Relaxed structures from a DFT study of WH2Cp2 adsorbed on W(110)

They can include metastable forms and reference structures, such as a clean host or a free molecule. Learned potentials proposed many of the starting structures, and made any amorphous part.

A slab (C10H12W101), relaxed in rev-vdW-DF2 with the first 50 atoms held:
123
Lattice="13.7347 0 0 -4.5782 12.9492 0 0 0 25" pbc="T T F"
W 0 0 6
W 2.747 0 6
W 5.494 0 6
W 8.241 0 6
W 10.988 0 6
W -0.916 2.59 6
W 1.831 2.59 6
W 4.578 2.59 6
W 7.325 2.59 6
W 10.072 2.59 6
W -1.831 5.18 6
W 0.916 5.18 6
W 3.663 5.18 6
W 6.41 5.18 6
W 9.156 5.18 6
W -2.747 7.769 6
W 0 7.769 6
W 2.747 7.769 6
W 5.494 7.769 6
W 8.241 7.769 6
W -3.663 10.359 6
W -0.916 10.359 6
W 1.831 10.359 6
W 4.578 10.359 6
W 7.325 10.359 6
W 0.916 1.295 8.243
W 3.663 1.295 8.243
W 6.41 1.295 8.243
W 9.157 1.295 8.243
W 11.903 1.295 8.243
W 0 3.885 8.243
W 2.747 3.885 8.243
W 5.494 3.885 8.243
W 8.241 3.885 8.243
W 10.988 3.885 8.243
W -0.916 6.475 8.243
W 1.831 6.475 8.243
W 4.578 6.475 8.243
W 7.325 6.475 8.243
W 10.072 6.475 8.243
W -1.831 9.064 8.243
W 0.916 9.064 8.243
W 3.663 9.064 8.243
W 6.409 9.064 8.243
W 9.157 9.064 8.243
W -2.747 11.654 8.243
W 0 11.654 8.243
W 2.747 11.654 8.243
W 5.494 11.654 8.243
W 8.241 11.654 8.243
W 0.01 0.006 10.472
W 2.741 0.001 10.481
W 10.99 0.008 10.494
W -0.912 2.593 10.485
W 1.833 2.59 10.492
W 4.585 2.585 10.486
W 7.337 2.597 10.472
W 10.081 2.601 10.457
W -1.831 5.186 10.492
W 0.914 5.18 10.496
W 3.657 5.175 10.486
W 6.41 5.181 10.478
W 9.155 5.185 10.486
W -2.749 7.771 10.489
W -0.005 7.77 10.494
W 2.741 7.771 10.488
W 5.478 7.761 10.459
W 8.234 7.78 10.488
W 1.828 10.345 10.475
W -0.919 10.362 10.492
W 4.573 10.368 10.527
W 7.314 10.387 10.491
W 10.066 10.361 10.486
W 0.92 12.936 10.495
W 3.67 12.945 10.522
W 0.916 1.293 12.649
W 11.914 1.338 12.622
W 5.482 3.884 12.647
W 8.239 3.9 12.635
W 10.99 3.895 12.633
W 4.564 6.445 12.616
W 7.319 6.452 12.648
W 0.904 9.052 12.644
W -0.035 11.644 12.639
W -2.766 11.659 12.646
W 3.64 1.3 12.655
W 6.365 1.321 12.726
W 9.183 1.327 12.702
W 0.01 3.896 12.667
W 2.737 3.881 12.667
W -0.924 6.479 12.671
W 1.817 6.467 12.66
W 10.063 6.485 12.659
W 3.638 9.037 12.665
W 6.386 8.989 12.685
W -1.852 9.063 12.662
W 9.165 9.056 12.666
W 2.701 11.622 12.741
W 8.232 11.653 12.681
W 5.484 11.723 12.906
H 6.18 0.846 14.54
C 7.739 9.87 14.502
H 2.815 11.554 14.647
C 5.394 9.712 14.727
C 7.174 11.294 14.666
W 7.889 0.358 14.774
C 6.628 8.923 14.808
H 8.712 9.628 14.978
C 5.726 11.141 14.979
H 4.447 9.31 15.122
H 7.711 12.025 15.285
H 6.758 8.034 15.428
H 9.218 3.101 15.561
H 5.332 11.602 15.878
C 8.76 2.231 16.024
H 6.592 2.776 16.112
C 7.383 2.065 16.334
H 10.519 0.893 16.355
C 9.45 1.063 16.461
C 7.217 0.794 16.975
C 8.503 0.185 17.065
H 6.282 0.379 17.342
H 4.132 12.169 17.519

A slab (C10H12W101), relaxed in rev-vdW-DF2 with the first 50 atoms held:
123
Lattice="13.7347 0 0 -4.5782 12.9492 0 0 0 25" pbc="T T F"
W 0 0 6
W 2.747 0 6
W 5.494 0 6
W 8.241 0 6
W 10.988 0 6
W -0.916 2.59 6
W 1.831 2.59 6
W 4.578 2.59 6
W 7.325 2.59 6
W 10.072 2.59 6
W -1.831 5.18 6
W 0.916 5.18 6
W 3.663 5.18 6
W 6.41 5.18 6
W 9.156 5.18 6
W -2.747 7.769 6
W 0 7.769 6
W 2.747 7.769 6
W 5.494 7.769 6
W 8.241 7.769 6
W -3.663 10.359 6
W -0.916 10.359 6
W 1.831 10.359 6
W 4.578 10.359 6
W 7.325 10.359 6
W 0.916 1.295 8.243
W 3.663 1.295 8.243
W 6.41 1.295 8.243
W 9.157 1.295 8.243
W 11.903 1.295 8.243
W 0 3.885 8.243
W 2.747 3.885 8.243
W 5.494 3.885 8.243
W 8.241 3.885 8.243
W 10.988 3.885 8.243
W -0.916 6.475 8.243
W 1.831 6.475 8.243
W 4.578 6.475 8.243
W 7.325 6.475 8.243
W 10.072 6.475 8.243
W -1.831 9.064 8.243
W 0.916 9.064 8.243
W 3.663 9.064 8.243
W 6.409 9.064 8.243
W 9.157 9.064 8.243
W -2.747 11.654 8.243
W 0 11.654 8.243
W 2.747 11.654 8.243
W 5.494 11.654 8.243
W 8.241 11.654 8.243
W 8.226 0.012 10.523
W 10.972 0.012 10.502
W 13.731 0.003 10.482
W -0.907 2.593 10.484
W 1.846 2.587 10.492
W 4.602 2.59 10.48
W 7.337 2.587 10.504
W 10.086 2.598 10.47
W -1.824 5.181 10.493
W 0.923 5.175 10.49
W 3.67 5.173 10.489
W 6.412 5.191 10.469
W 9.16 5.184 10.489
W -2.747 7.77 10.496
W 0 7.76 10.492
W 2.749 7.762 10.486
W 5.495 7.767 10.482
W 8.241 7.774 10.491
W -0.915 10.349 10.486
W 1.822 10.344 10.468
W 4.57 10.365 10.489
W 7.318 10.366 10.489
W 10.066 10.358 10.49
W -1.835 12.931 10.461
W 0.912 12.936 10.505
W 11.94 1.319 12.64
W 8.29 3.936 12.618
W 11.025 3.911 12.642
W 4.589 6.463 12.646
W 7.324 6.485 12.647
W 0.918 9.048 12.644
W 3.661 9.035 12.636
W 6.399 9.075 12.649
W -2.773 11.636 12.62
W 0.906 1.289 12.65
W 3.613 1.253 12.699
W 0.029 3.882 12.656
W 2.764 3.891 12.673
W 5.508 3.855 12.686
W -0.903 6.477 12.67
W 1.849 6.453 12.661
W 10.077 6.499 12.665
W -1.836 9.054 12.658
W 9.147 9.064 12.667
W 0.002 11.619 12.656
W 2.747 11.597 12.723
W 5.483 11.649 12.698
W 8.219 11.658 12.654
W 6.427 1.266 12.783
W 9.204 1.383 12.768
H 9.921 0.177 14.159
C 4.748 0.507 14.617
H 8.629 1.812 14.555
C 5.728 2.708 14.607
C 4.196 2.813 14.575
W 8.185 0.025 14.817
C 3.64 1.454 14.826
C 6.054 1.231 14.94
H 0.074 12.423 15.006
H 3.705 3.633 15.123
H 6.296 3.403 15.241
H 2.813 1.287 15.517
H 5.565 10.743 15.552
H 2.96 10.026 15.657
H 6.311 1.172 16.005
C 4.764 11.32 16.014
C 3.389 10.937 16.064
C 4.914 12.565 16.703
H 10.422 0.162 16.839
C 2.691 11.95 16.775
H 1.622 11.951 16.976
C 8.204 0.009 17.174
H 7.982 0.905 17.748

A slab (C10H12W101), relaxed in rev-vdW-DF2 with the first 50 atoms held:
123
Lattice="13.7347 0 0 -4.5782 12.9492 0 0 0 25" pbc="T T F"
W 0 0 6
W 2.747 0 6
W 5.494 0 6
W 8.241 0 6
W 10.988 0 6
W -0.916 2.59 6
W 1.831 2.59 6
W 4.578 2.59 6
W 7.325 2.59 6
W 10.072 2.59 6
W -1.831 5.18 6
W 0.916 5.18 6
W 3.663 5.18 6
W 6.41 5.18 6
W 9.156 5.18 6
W -2.747 7.769 6
W 0 7.769 6
W 2.747 7.769 6
W 5.494 7.769 6
W 8.241 7.769 6
W -3.663 10.359 6
W -0.916 10.359 6
W 1.831 10.359 6
W 4.578 10.359 6
W 7.325 10.359 6
W 0.916 1.295 8.243
W 3.663 1.295 8.243
W 6.41 1.295 8.243
W 9.157 1.295 8.243
W 11.903 1.295 8.243
W 0 3.885 8.243
W 2.747 3.885 8.243
W 5.494 3.885 8.243
W 8.241 3.885 8.243
W 10.988 3.885 8.243
W -0.916 6.475 8.243
W 1.831 6.475 8.243
W 4.578 6.475 8.243
W 7.325 6.475 8.243
W 10.072 6.475 8.243
W -1.831 9.064 8.243
W 0.916 9.064 8.243
W 3.663 9.064 8.243
W 6.409 9.064 8.243
W 9.157 9.064 8.243
W -2.747 11.654 8.243
W 0 11.654 8.243
W 2.747 11.654 8.243
W 5.494 11.654 8.243
W 8.241 11.654 8.243
W 0.018 0.009 10.458
W 2.757 0.002 10.486
W 5.501 0.003 10.491
W 1.832 2.598 10.489
W 4.579 2.591 10.495
W 7.324 2.583 10.492
W 10.074 2.576 10.469
W 12.813 2.591 10.482
W 0.909 5.184 10.491
W 3.659 5.179 10.494
W 6.404 5.174 10.485
W 9.154 5.162 10.467
W 11.896 5.19 10.494
W -0.014 7.772 10.502
W 2.747 7.77 10.485
W 5.479 7.763 10.473
W 8.232 7.757 10.484
W 10.965 7.783 10.518
W 7.333 10.333 10.489
W -3.66 10.355 10.529
W -0.905 10.374 10.47
W 1.839 10.358 10.488
W 4.585 10.357 10.49
W 3.669 12.944 10.488
W 6.42 12.933 10.49
W 0.937 1.333 12.616
W 9.184 1.287 12.648
W 11.918 1.317 12.649
W 0.017 3.9 12.649
W 8.235 3.874 12.639
W 7.308 6.431 12.612
W 4.567 6.472 12.648
W 0.952 9.073 12.648
W 0.023 11.667 12.638
W 3.675 1.303 12.657
W 6.422 1.295 12.666
W 10.973 3.844 12.652
W 2.756 3.896 12.672
W 5.478 3.875 12.668
W 10.032 6.448 12.724
W -0.928 6.51 12.716
W 1.818 6.477 12.656
W -1.752 9.111 12.728
W 3.672 9.06 12.652
W 6.411 9.061 12.681
W -2.728 11.684 12.66
W 2.772 11.651 12.659
W 5.494 11.66 12.674
W 8.271 11.739 12.707
W 9.118 8.995 12.843
H 11.353 5.397 13.673
C 7.582 9.423 14.628
H -2.033 9.546 14.557
C 6.982 10.828 14.553
C 9.323 11.092 14.716
W 10.797 8.008 14.805
C 9.075 9.611 14.944
C 8.058 11.806 14.858
H 6.007 11.019 15.04
H -3.485 11.526 15.128
H 7.1 8.674 15.272
H -0.747 5.832 15.409
H 7.889 12.699 15.46
H 10.407 5.137 15.878
C -1.498 6.444 15.915
H 9.294 9.303 15.988
C 10.88 6.072 16.167
H -0.342 8.287 16.428
C -1.271 7.726 16.484
C 10.269 7.131 16.903
C -2.48 8.159 17.104
H 9.245 7.139 17.27
H -2.617 9.088 17.652

A slab (C10H12W101), relaxed in rev-vdW-DF2 with the first 50 atoms held:
123
Lattice="13.7347 0 0 -4.5782 12.9492 0 0 0 25" pbc="T T F"
W 0 0 6
W 2.747 0 6
W 5.494 0 6
W 8.241 0 6
W 10.988 0 6
W -0.916 2.59 6
W 1.831 2.59 6
W 4.578 2.59 6
W 7.325 2.59 6
W 10.072 2.59 6
W -1.831 5.18 6
W 0.916 5.18 6
W 3.663 5.18 6
W 6.41 5.18 6
W 9.156 5.18 6
W -2.747 7.769 6
W 0 7.769 6
W 2.747 7.769 6
W 5.494 7.769 6
W 8.241 7.769 6
W -3.663 10.359 6
W -0.916 10.359 6
W 1.831 10.359 6
W 4.578 10.359 6
W 7.325 10.359 6
W 0.916 1.295 8.243
W 3.663 1.295 8.243
W 6.41 1.295 8.243
W 9.157 1.295 8.243
W 11.903 1.295 8.243
W 0 3.885 8.243
W 2.747 3.885 8.243
W 5.494 3.885 8.243
W 8.241 3.885 8.243
W 10.988 3.885 8.243
W -0.916 6.475 8.243
W 1.831 6.475 8.243
W 4.578 6.475 8.243
W 7.325 6.475 8.243
W 10.072 6.475 8.243
W -1.831 9.064 8.243
W 0.916 9.064 8.243
W 3.663 9.064 8.243
W 6.409 9.064 8.243
W 9.157 9.064 8.243
W -2.747 11.654 8.243
W 0 11.654 8.243
W 2.747 11.654 8.243
W 5.494 11.654 8.243
W 8.241 11.654 8.243
W 8.26 0.023 10.455
W 10.998 0 10.485
W -0.907 2.581 10.49
W 1.839 2.583 10.48
W 4.577 2.589 10.485
W 7.321 2.596 10.489
W 10.078 2.595 10.491
W 0.904 5.171 10.487
W 3.649 5.191 10.497
W 6.401 5.182 10.488
W 9.149 5.183 10.488
W 11.897 5.163 10.47
W -2.737 7.761 10.491
W 0.01 7.759 10.477
W 2.738 7.778 10.506
W 5.488 7.772 10.487
W 8.238 7.772 10.482
W -3.66 10.359 10.479
W -0.9 10.351 10.508
W 1.832 10.362 10.493
W 4.579 10.362 10.488
W 7.328 10.356 10.482
W -4.57 12.945 10.488
W -1.819 12.94 10.491
W 0.923 12.946 10.493
W 6.416 1.325 12.639
W 9.171 1.3 12.635
W 0.009 3.84 12.632
W 2.757 3.868 12.645
W 10.988 3.877 12.638
W 10.034 6.461 12.64
W -1.89 9.076 12.649
W 9.147 9.052 12.647
W 5.53 11.67 12.637
W 0.929 1.282 12.653
W 3.676 1.278 12.655
W 11.912 1.286 12.66
W 5.494 3.894 12.658
W 8.235 3.887 12.656
W -0.936 6.456 12.726
W 4.579 6.492 12.655
W 7.314 6.477 12.659
W 0.928 9.046 12.741
W 3.672 9.086 12.707
W 6.402 9.072 12.652
W -2.737 11.642 12.659
W 8.253 11.649 12.655
W 2.801 11.683 12.668
W 1.838 6.425 12.764
W -0.031 11.641 12.754
H 1.855 12.269 14.226
C -0.738 8.162 14.488
H 0.222 11.162 14.711
H -1.531 8.87 14.845
W 1.938 10.541 14.846
C 0.38 6.141 14.884
C -0.945 6.739 14.863
C 1.403 7.187 14.867
C 0.705 8.525 14.889
H 0.559 5.144 15.289
H 2.339 7.063 15.418
H 4.542 12.03 15.438
H -1.774 6.388 15.475
H 4.65 9.352 15.836
H 0.62 8.993 15.895
C 3.791 11.428 15.943
C 3.857 10.017 16.169
H 6.862 0.017 16.607
C 2.602 11.928 16.574
C 2.726 9.658 16.948
C 1.942 10.822 17.194
H 2.481 8.647 17.268
H 1.016 10.866 17.761

A slab (C10H12W101), relaxed in rev-vdW-DF2 with the first 50 atoms held:
123
Lattice="13.7347 0 0 -4.5782 12.9492 0 0 0 25" pbc="T T F"
W 0 0 6
W 2.747 0 6
W 5.494 0 6
W 8.241 0 6
W 10.988 0 6
W -0.916 2.59 6
W 1.831 2.59 6
W 4.578 2.59 6
W 7.325 2.59 6
W 10.072 2.59 6
W -1.831 5.18 6
W 0.916 5.18 6
W 3.663 5.18 6
W 6.41 5.18 6
W 9.156 5.18 6
W -2.747 7.769 6
W 0 7.769 6
W 2.747 7.769 6
W 5.494 7.769 6
W 8.241 7.769 6
W -3.663 10.359 6
W -0.916 10.359 6
W 1.831 10.359 6
W 4.578 10.359 6
W 7.325 10.359 6
W 0.916 1.295 8.243
W 3.663 1.295 8.243
W 6.41 1.295 8.243
W 9.157 1.295 8.243
W 11.903 1.295 8.243
W 0 3.885 8.243
W 2.747 3.885 8.243
W 5.494 3.885 8.243
W 8.241 3.885 8.243
W 10.988 3.885 8.243
W -0.916 6.475 8.243
W 1.831 6.475 8.243
W 4.578 6.475 8.243
W 7.325 6.475 8.243
W 10.072 6.475 8.243
W -1.831 9.064 8.243
W 0.916 9.064 8.243
W 3.663 9.064 8.243
W 6.409 9.064 8.243
W 9.157 9.064 8.243
W -2.747 11.654 8.243
W 0 11.654 8.243
W 2.747 11.654 8.243
W 5.494 11.654 8.243
W 8.241 11.654 8.243
W 2.738 0.008 10.492
W 5.487 0.005 10.487
W 8.232 0.001 10.486
W -0.915 2.586 10.499
W 1.818 2.599 10.509
W 4.562 2.598 10.497
W 7.324 2.592 10.484
W 10.074 2.584 10.488
W -1.814 5.168 10.507
W 0.932 5.181 10.464
W 3.669 5.195 10.487
W 6.419 5.175 10.479
W 9.172 5.17 10.495
W -2.747 7.767 10.48
W 0.01 7.764 10.491
W 2.761 7.783 10.469
W 5.504 7.765 10.491
W 8.248 7.762 10.488
W 7.328 10.349 10.487
W -3.659 10.358 10.484
W -0.919 10.361 10.482
W 1.825 10.364 10.488
W 4.574 10.352 10.491
W 6.394 12.925 10.453
W 9.15 12.944 10.486
W 9.13 1.28 12.637
W 5.515 3.881 12.646
W -0.959 6.518 12.649
W 4.622 6.483 12.632
W -1.826 9.073 12.648
W 0.913 9.098 12.642
W 3.67 9.068 12.639
W 8.236 11.619 12.637
W 5.492 11.65 12.629
W 0.92 1.266 12.732
W 3.651 1.287 12.66
W 6.4 1.289 12.656
W 11.878 1.258 12.666
W 0.034 3.907 12.731
W 8.258 3.872 12.659
W 1.844 6.503 12.723
W 7.343 6.465 12.653
W 10.084 6.46 12.664
W 9.163 9.05 12.654
W 6.416 9.06 12.661
W -2.754 11.653 12.655
W -0.005 11.663 12.657
W 2.743 11.656 12.657
W 2.799 3.894 12.759
W 10.992 3.884 12.763
C 0.286 5.715 14.485
H 0.646 1.69 14.6
H 11.568 3.816 14.622
W 12.702 2.389 14.818
H -0.647 6.227 14.841
C 1.927 4.035 14.864
C 0.433 4.237 14.899
C 2.568 5.35 14.87
C 1.556 6.397 14.852
H 3.566 5.518 15.28
H 2.36 3.195 15.414
H 7.435 12.372 15.445
H 1.598 7.281 15.488
H 9.97 1.192 15.577
C 12.046 0.401 15.917
H -0.014 4.145 15.913
C 10.965 1.333 15.991
C 13.143 0.945 16.651
H 0.382 0.479 16.776
C 11.398 2.445 16.78
H 10.801 3.319 17.028
C 12.739 2.199 17.189
H -0.379 2.858 17.796
